Relaxed surfaces of TaVTc2 (Fm-3m)

Miller indices refer to the conventional cell with roughly a = 6.2 Å. A slab's termination, or an adsorbate's site, needn't be the most stable one. Unless it was free, the lattice is the bulk crystal's, which may come from another functional.

A (110) slab (7 Ta, 14 Tc and 7 V atoms), relaxed in r2SCAN:
28
Lattice="4.377 0 0 0 6.1901 0 0 0 28.0311" pbc="T T F"
Ta 0 0 7.45
Tc 2.189 1.56 7.555
V 0 3.095 7.606
Tc 2.189 4.631 7.555
V 2.189 0 9.57
Tc 0 1.535 9.632
Tc 0 4.655 9.632
Ta 2.189 3.095 9.653
Ta 0 0 11.821
Tc 2.189 1.545 11.831
V 0 3.095 11.848
Tc 2.189 4.646 11.831
V 2.189 0 14.016
Tc 0 1.545 14.016
Ta 2.189 3.095 14.016
Tc 0 4.645 14.016
Ta 0 0 16.21
Tc 2.189 1.545 16.2
V 0 3.095 16.183
Tc 2.189 4.646 16.2
Tc 0 1.535 18.399
Ta 2.189 3.095 18.378
Tc 0 4.655 18.399
V 2.189 0 18.461
V 0 3.095 20.425
Tc 2.189 1.56 20.476
Tc 2.189 4.631 20.476
Ta 0 0 20.581

A (111) slab (4 Ta, 8 Tc and 4 V atoms), relaxed in r2SCAN with the first 6 atoms held:
16
Lattice="4.377 0 0 -2.1885 3.7906 0 0 0 28.3019" pbc="T T F"
Tc 0 0 11.917
Ta 0 2.527 12.811
Tc 2.189 1.264 13.704
V 0 0 14.598
Tc 0 2.527 15.491
Ta 2.189 1.264 16.385
V 0 2.527 7.748
Tc 2.189 1.264 8.433
Ta 0 0 9.161
Tc 0 2.527 10.131
V 2.189 1.264 11.01
Tc 0 0 17.288
V 0 2.527 18.261
Tc 2.189 1.264 19.043
Ta 0 0 19.908
Tc 0 2.527 20.597

A (331) slab (16 Ta, 32 Tc and 16 V atoms), relaxed in r2SCAN:
64
Lattice="4.377 0 0 0 19.0791 0 0 0 26.2608" pbc="T T F"
V 0 2.892 7.723
Tc 2.189 1.485 7.955
Tc 0 10.887 8.005
Ta 2.189 9.455 8.241
Ta 0 19.001 8.186
Tc 0 7.939 8.643
Tc 2.189 17.561 8.625
V 2.189 6.529 8.999
V 0 16.071 9.055
Tc 0 4.993 9.244
Tc 2.189 14.59 9.336
Ta 2.189 3.564 9.505
Ta 0 13.041 9.564
Tc 0 1.994 9.922
Tc 2.189 11.548 9.922
V 2.189 0.508 10.241
V 0 10.041 10.186
Tc 2.189 8.545 10.638
Tc 0 18.091 10.651
Ta 0 7.032 11.024
Ta 2.189 16.589 11.024
Tc 2.189 5.531 11.355
Tc 0 15.064 11.366
V 0 4.03 11.677
V 2.189 13.592 11.653
Tc 2.189 2.533 12.039
Tc 0 12.076 12.036
Ta 0 1.028 12.436
Ta 2.189 10.573 12.394
Tc 0 9.045 12.775
Tc 2.189 18.596 12.772
V 2.189 7.54 13.145
V 0 17.062 13.116
Tc 0 6.006 13.489
Tc 2.189 15.557 13.485
Ta 2.189 4.495 13.825
Ta 0 14.029 13.867
Tc 0 2.99 14.222
Tc 2.189 12.526 14.224
V 2.189 1.493 14.584
V 0 11.01 14.608
Tc 2.189 9.537 14.895
Tc 0 19.071 14.906
Ta 0 8.013 15.237
Ta 2.189 17.57 15.236
Tc 2.189 6.511 15.61
Tc 0 16.057 15.622
V 0 5.014 16.02
V 2.189 14.561 16.075
Tc 2.189 3.529 16.339
Tc 0 13.054 16.339
Ta 2.189 11.561 16.697
Ta 0 1.958 16.756
Tc 0 10.012 16.925
Tc 2.189 0.53 17.017
V 2.189 8.531 17.205
V 0 18.073 17.262
Tc 0 7.041 17.635
Tc 2.189 16.662 17.618
Ta 0 15.147 18.02
Ta 2.189 5.601 18.075
Tc 0 4.038 18.306
Tc 2.189 13.715 18.255
V 2.189 2.631 18.538

A (211) slab (9 Ta, 18 Tc and 9 V atoms), relaxed in r2SCAN:
36
Lattice="4.377 0 0 0 10.7215 0 0 0 25.0083" pbc="T T F"
Ta 2.189 3.67 7.535
Tc 2.189 6.205 7.614
Tc 2.189 0.961 7.653
V 2.189 8.974 7.717
Ta 0 0.018 8.666
Tc 0 2.764 8.707
V 0 5.394 8.687
Tc 0 8.07 8.713
V 2.189 1.735 9.905
Tc 2.189 4.435 9.971
Ta 2.189 7.103 9.98
Tc 2.189 9.799 9.975
Tc 0 0.87 11.213
Ta 0 3.546 11.224
Tc 0 6.235 11.242
V 0 8.913 11.227
Ta 2.189 0 12.504
Tc 2.189 2.677 12.511
V 2.189 5.361 12.504
Tc 2.189 8.044 12.498
V 0 1.808 13.781
Tc 0 4.487 13.766
Ta 0 7.176 13.784
Tc 0 9.852 13.795
Tc 2.189 0.922 15.033
Ta 2.189 3.618 15.028
Tc 2.189 6.287 15.038
V 2.189 8.987 15.103
Tc 0 2.652 16.296
V 0 5.328 16.321
Tc 0 7.957 16.302
Ta 0 10.704 16.343
V 2.189 1.748 17.291
Tc 2.189 4.516 17.394
Tc 2.189 9.76 17.355
Ta 2.189 7.051 17.474

A (221) slab (10 Ta, 20 Tc and 10 V atoms), relaxed in r2SCAN:
40
Lattice="4.377 0 0 0 13.1311 0 0 0 25.2168" pbc="T T F"
Tc 2.189 1.3 7.678
Ta 0 13.038 8.068
V 2.189 6.488 8.257
Tc 0 5.105 8.62
Tc 2.189 11.586 8.64
Ta 2.189 3.579 9.003
V 0 10.23 9.141
Tc 0 2.174 9.506
Tc 2.189 8.742 9.531
V 2.189 0.693 9.941
Ta 0 7.352 9.929
Tc 2.189 5.838 10.529
Tc 0 12.419 10.554
V 0 4.418 10.997
Ta 2.189 10.958 11.106
Tc 2.189 2.93 11.552
Tc 0 9.498 11.567
V 2.189 8.014 12.018
Ta 0 1.478 12.068
Tc 0 6.561 12.56
Tc 2.189 0.004 12.657
Ta 2.189 5.088 13.149
V 0 11.683 13.199
Tc 2.189 10.198 13.649
Tc 0 3.636 13.664
Ta 0 8.738 14.111
V 2.189 2.147 14.22
Tc 0 0.727 14.688
Tc 2.189 7.277 14.663
V 0 5.873 15.276
Ta 2.189 12.345 15.288
Tc 2.189 4.391 15.711
Tc 0 10.954 15.686
V 2.189 9.467 16.075
Ta 0 2.987 16.214
Tc 2.189 1.461 16.596
Tc 0 8.111 16.577
V 0 0.077 16.96
Ta 2.189 6.659 17.149
Tc 0 5.266 17.538
